Relaxed crystal structures

Mg14CdZnO16 (P4/mmm), relaxed in r2SCANh:
{"group": "P4/mmm", "cell": {"a": 8.479, "c": 4.247}, "sites": [["Mg", "2e", 0, 0.5, 0.5], ["Mg", "4k", 0.2526, 0.2526, 0.5], ["Mg", "4l", 0.2553, 0, 0], ["Mg", "4n", 0.2506, 0.5, 0], ["Cd", "1b", 0, 0, 0.5], ["Zn", "1d", 0.5, 0.5, 0.5], ["O", "1a", 0, 0, 0], ["O", "1c", 0.5, 0.5, 0], ["O", "2f", 0, 0.5, 0], ["O", "4j", 0.2499, 0.2499, 0], ["O", "4m", 0.2648, 0, 0.5], ["O", "4o", 0.2496, 0.5, 0.5]]}

Ag2CdO4 (I41/amd), relaxed in r2SCANh:
{"group": "I4_1/amd", "origin": 2, "cell": {"a": 5.894, "c": 11.54}, "sites": [["Ag", "8c", 0, 0, 0], ["Cd", "4b", 0, 0.25, 0.375], ["O", "16h", 0, 0.0219, 0.7537]]}

CdZn3O4 (P3m1), relaxed in r2SCANh:
{"group": "P3m1", "cell": {"a": 3.295, "c": 10.837}, "sites": [["Cd", "1a", 0, 0, 0], ["Zn", "1a", 0, 0, 0.4954], ["Zn", "1b", "1/3", "2/3", 0.259], ["Zn", "1b", "1/3", "2/3", 0.7315], ["O", "1a", 0, 0, 0.2031], ["O", "1a", 0, 0, 0.6762], ["O", "1b", "1/3", "2/3", 0.4398], ["O", "1b", "1/3", "2/3", 0.9109]]}

BaCdO2 (Pnma), relaxed in r2SCANh:
{"group": "Pnma", "cell": {"a": 6.152, "b": 3.663, "c": 11.938}, "sites": [["Ba", "4c", 0.1022, 0.25, 0.1425], ["Cd", "4c", 0.4072, 0.25, 0.8931], ["O", "4c", 0.1446, 0.25, 0.7488], ["O", "4c", 0.2184, 0.25, 0.4813]]}

LiCdBO3 (P-1), relaxed in r2SCANh:
{"group": "P-1", "cell": {"a": 5.183, "b": 5.234, "c": 6.097, "alpha": 89.53, "beta": 67.61, "gamma": 60.97}, "sites": [["Li", "2i", 0.0665, 0.3644, 0.1645], ["Cd", "2i", 0.3437, 0.7409, 0.2656], ["B", "2i", 0.3014, 0.933, 0.7678], ["O", "2i", 0.1303, 0.8558, 0.6818], ["O", "2i", 0.2233, 0.224, 0.804], ["O", "2i", 0.4597, 0.2838, 0.1754]]}

Ca3CdO4 (Cmmm), relaxed in r2SCANh:
{"group": "Cmmm", "cell": {"a": 6.705, "b": 9.518, "c": 3.376}, "sites": [["Ca", "2a", 0, 0, 0], ["Ca", "4f", 0.25, 0.25, 0.5], ["Cd", "2b", 0.5, 0, 0], ["O", "4h", 0.2483, 0, 0.5], ["O", "4i", 0, 0.2477, 0]]}

Sr3CdO4 (Pm-3m), relaxed in r2SCANh:
{"group": "Pm-3m", "cell": {"a": 5.043}, "sites": [["Sr", "3c", 0, 0.5, 0.5], ["Cd", "1a", 0, 0, 0], ["O", "1b", 0.5, 0.5, 0.5], ["O", "3d", 0.5, 0, 0]]}

CaCdO2 (P4/mmm), relaxed in r2SCANh:
{"group": "P4/mmm", "cell": {"a": 3.35, "c": 4.727}, "sites": [["Ca", "1a", 0, 0, 0], ["Cd", "1d", 0.5, 0.5, 0.5], ["O", "1b", 0, 0, 0.5], ["O", "1c", 0.5, 0.5, 0]]}

CaCd3O4 (Cmmm), relaxed in r2SCANh:
{"group": "Cmmm", "cell": {"a": 6.637, "b": 9.41, "c": 3.349}, "sites": [["Ca", "2a", 0, 0, 0], ["Cd", "2b", 0.5, 0, 0], ["Cd", "4f", 0.25, 0.25, 0.5], ["O", "4h", 0.2492, 0, 0.5], ["O", "4i", 0, 0.2509, 0]]}

HgCdO2 (C2/m), relaxed in r2SCANh:
{"group": "C2/m", "cell": {"a": 6.021, "b": 3.469, "c": 6.222, "beta": 99.73}, "sites": [["Hg", "2a", 0, 0, 0], ["Cd", "2d", 0, 0.5, 0.5], ["O", "4i", 0.1336, 0, 0.3117]]}

Cu2CdO4 (I41/a), relaxed in r2SCANh:
{"group": "I4_1/a", "origin": 2, "cell": {"a": 5.641, "c": 9.295}, "sites": [["Cu", "8c", 0, 0, 0], ["Cd", "4b", 0, 0.25, 0.625], ["O", "16f", 0.1404, 0.0269, 0.8245]]}
